Relaxed crystal structures

Rb2AgCl3 (Pnma), relaxed in HSEsol:
{"group": "Pnma", "cell": {"a": 9.128, "b": 4.427, "c": 17.702}, "sites": [["Rb", "4c", 0.0788, 0.25, 0.2137], ["Rb", "4c", 0.2406, 0.25, 0.9574], ["Ag", "4c", 0.1225, 0.25, 0.632], ["Cl", "4c", 0.0049, 0.25, 0.4017], ["Cl", "4c", 0.1836, 0.25, 0.7737], ["Cl", "4c", 0.3784, 0.25, 0.5736]]}

Rb2CuCl3 (Pnma), relaxed in HSEsol:
{"group": "Pnma", "cell": {"a": 12.441, "b": 4.167, "c": 12.869}, "sites": [["Rb", "4c", 0.1721, 0.25, 0.4746], ["Rb", "4c", 0.512, 0.25, 0.6731], ["Cu", "4c", 0.2565, 0.25, 0.1917], ["Cl", "4c", 0.1407, 0.25, 0.0515], ["Cl", "4c", 0.4349, 0.25, 0.1402], ["Cl", "4c", 0.2722, 0.25, 0.7787]]}

ZrCl2 (Pnma), relaxed in HSEsol:
{"group": "Pnma", "cell": {"a": 6.136, "b": 3.282, "c": 28.569}, "sites": [["Zr", "4c", 0.2465, 0.25, 0.1243], ["Zr", "4c", 0.1548, 0.25, 0.8725], ["Cl", "4c", 0.9674, 0.25, 0.1917], ["Cl", "4c", 0.5278, 0.25, 0.8234], ["Cl", "4c", 0.8756, 0.25, 0.9399], ["Cl", "4c", 0.6195, 0.25, 0.0752]]}

ZrICl (Pnma), relaxed in HSEsol:
{"group": "Pnma", "cell": {"a": 6.332, "b": 3.532, "c": 29.821}, "sites": [["Zr", "4c", 0.4359, 0.25, 0.1258], ["Zr", "4c", -0.0331, 0.25, 0.8716], ["I", "4c", 0.1523, 0.25, 0.2006], ["Cl", "4c", 0.3423, 0.25, 0.8278], ["I", "4c", 0.6833, 0.25, 0.9464], ["Cl", "4c", 0.8112, 0.25, 0.0821]]}

HfICl (Pnma), relaxed in HSEsol:
{"group": "Pnma", "cell": {"a": 6.256, "b": 3.481, "c": 30.105}, "sites": [["Hf", "4c", 0.4282, 0.25, 0.1253], ["Hf", "4c", 0.9681, 0.25, 0.8717], ["I", "4c", 0.1481, 0.25, 0.2006], ["Cl", "4c", 0.3446, 0.25, 0.8288], ["I", "4c", 0.6879, 0.25, 0.947], ["Cl", "4c", 0.8047, 0.25, 0.0825]]}

Te2Cl (Pnma), relaxed in HSEsol:
{"group": "Pnma", "cell": {"a": 15.208, "b": 3.919, "c": 12.428}, "sites": [["Te", "4c", 0.0916, 0.25, 0.5798], ["Te", "4c", 0.2817, 0.25, 0.5465], ["Te", "4c", 0.9231, 0.25, 0.2587], ["Te", "4c", 0.6794, 0.25, 0.3007], ["Cl", "4c", 0.0607, 0.25, 0.8954], ["Cl", "4c", 0.3478, 0.25, 0.8625]]}

Bi2Cl (Pnma), relaxed in HSEsol:
{"group": "Pnma", "cell": {"a": 18.962, "b": 4.241, "c": 10.096}, "sites": [["Bi", "4c", 0.9737, 0.25, 0.0917], ["Bi", "4c", 0.1163, 0.25, 0.2188], ["Bi", "4c", 0.9317, 0.25, 0.5943], ["Bi", "4c", 0.8016, 0.25, 0.4222], ["Cl", "4c", 0.2629, 0.25, 0.4478], ["Cl", "4c", 0.1331, 0.25, 0.7046]]}

BiSb3Cl2 (Pnma), relaxed in HSEsol:
{"group": "Pnma", "cell": {"a": 19.171, "b": 4.094, "c": 9.895}, "sites": [["Sb", "4c", 0.9792, 0.25, 0.0911], ["Sb", "4c", 0.1146, 0.25, 0.2087], ["Sb", "4c", 0.9267, 0.25, 0.6102], ["Bi", "4c", 0.8002, 0.25, 0.4419], ["Cl", "4c", 0.2638, 0.25, 0.4191], ["Cl", "4c", 0.1319, 0.25, 0.686]]}

Ba3GeCl2 (Pnma), relaxed in HSEsol:
{"group": "Pnma", "cell": {"a": 13.286, "b": 4.789, "c": 13.576}, "sites": [["Ba", "4c", 0.1152, 0.25, 0.9277], ["Ba", "4c", 0.1304, 0.25, 0.2432], ["Ba", "4c", 0.1334, 0.25, 0.5842], ["Ge", "4c", 0.8626, 0.25, 0.9094], ["Cl", "4c", 0.8877, 0.25, 0.264], ["Cl", "4c", 0.887, 0.25, 0.5698]]}

Ba3GeCl2 (Immm), no spin, relaxed in HSEsol:
{"group": "Immm", "cell": {"a": 4.756, "b": 13.696, "c": 6.495}, "sites": [["Ge", "2a", 0, 0, 0], ["Cl", "4g", 0, 0.3345, 0], ["Ba", "2c", 0.5, 0.5, 0], ["Ba", "4h", 0, 0.3427, 0.5]]}

Ba3GeCl2 (Fddd), no spin, relaxed in HSEsol:
{"group": "Fddd", "origin": 1, "cell": {"a": 13.197, "b": 9.263, "c": 28.189}, "sites": [["Ge", "16g", 0, 0, 0.0834], ["Cl", "16g", 0, 0, 0.2503], ["Cl", "16g", 0, 0, 0.4191], ["Ba", "16f", 0, 0.2321, 0], ["Ba", "32h", 0.2413, 0.0061, 0.087]]}

BaSbCl (Pnma), relaxed in HSEsol:
{"group": "Pnma", "cell": {"a": 38.596, "b": 4.33, "c": 4.375}, "sites": [["Ba", "4c", 0.0533, 0.25, 0.2488], ["Ba", "4c", 0.1967, 0.25, 0.2488], ["Sb", "4c", 0.125, 0.25, 0.7431], ["Sb", "4c", 0.875, 0.25, 0.7056], ["Cl", "4c", 0.9706, 0.25, 0.2502], ["Cl", "4c", 0.2794, 0.25, 0.2498]]}

BaSbCl (P21/m), no spin, relaxed in HSEsol:
{"group": "P2_1/m", "cell": {"a": 4.409, "b": 4.335, "c": 9.645, "beta": 90.97}, "sites": [["Sb", "2e", 0.2193, 0.25, 0.0026], ["Ba", "2e", 0.7403, 0.25, 0.2879], ["Cl", "2e", 0.7546, 0.25, 0.6183]]}

Ba2SbCl3 (Pnma), relaxed in HSEsol:
{"group": "Pnma", "cell": {"a": 16.509, "b": 4.375, "c": 10.019}, "sites": [["Ba", "4c", 0.9873, 0.25, 0.2895], ["Ba", "4c", 0.7512, 0.25, 1.0449], ["Sb", "4c", 0.9511, 0.25, 0.958], ["Cl", "4c", 0.1935, 0.25, 0.1544], ["Cl", "4c", 0.1498, 0.25, 0.74], ["Cl", "4c", 0.8977, 0.25, 0.5629]]}

Te2Cl (Pnma), no spin, relaxed in HSEsol:
{"group": "Pnma", "cell": {"a": 8.995, "b": 3.921, "c": 23.719}, "sites": [["Te", "4c", 0.9855, 0.25, 0.1297], ["Te", "4c", 0.1826, 0.25, 0.0333], ["Te", "4c", 0.8688, 0.25, 0.8048], ["Te", "4c", 0.6092, 0.25, 0.932], ["Cl", "4c", 0.268, 0.25, 0.2555], ["Cl", "4c", 0.5805, 0.25, 0.1003]]}

Zr2BrCl3 (Pnma), relaxed in HSEsol:
{"group": "Pnma", "cell": {"a": 28.971, "b": 3.358, "c": 6.005}, "sites": [["Zr", "4c", 0.9985, 0.25, 0.2052], ["Br", "4c", 0.0702, 0.25, 0.9194], ["Cl", "4c", 0.9493, 0.25, 0.5759], ["Zr", "4c", 0.25, 0.25, 0.9208], ["Cl", "4c", 0.1925, 0.25, 0.2522], ["Cl", "4c", 0.3075, 0.25, 0.252]]}

Zr2BrCl3 (P-6m2), relaxed in HSEsol:
{"group": "P-6m2", "cell": {"a": 3.392, "c": 27.813}, "sites": [["Zr", "1c", "1/3", "2/3", 0], ["Zr", "1d", "1/3", "2/3", 0.5], ["Zr", "2i", "2/3", "1/3", 0.2461], ["Cl", "2i", "2/3", "1/3", 0.0602], ["Cl", "2h", "1/3", "2/3", 0.186], ["Cl", "2h", "1/3", "2/3", 0.3063], ["Br", "2i", "2/3", "1/3", 0.4336]]}

Zr2BrCl3 (R3m), relaxed in HSEsol:
{"group": "R3m", "cell": {"a": 6.777, "c": 21.039}, "sites": [["Zr", "9b", 0.1679, 0.8321, 0], ["Zr", "3a", 0, 0, 0.6667], ["Br", "3a", 0, 0, 0.0881], ["Br", "3a", 0, 0, 0.9119], ["Cl", "9b", 0.5002, 0.4998, 0.0796], ["Cl", "9b", 0.5003, 0.4997, 0.9204]]}
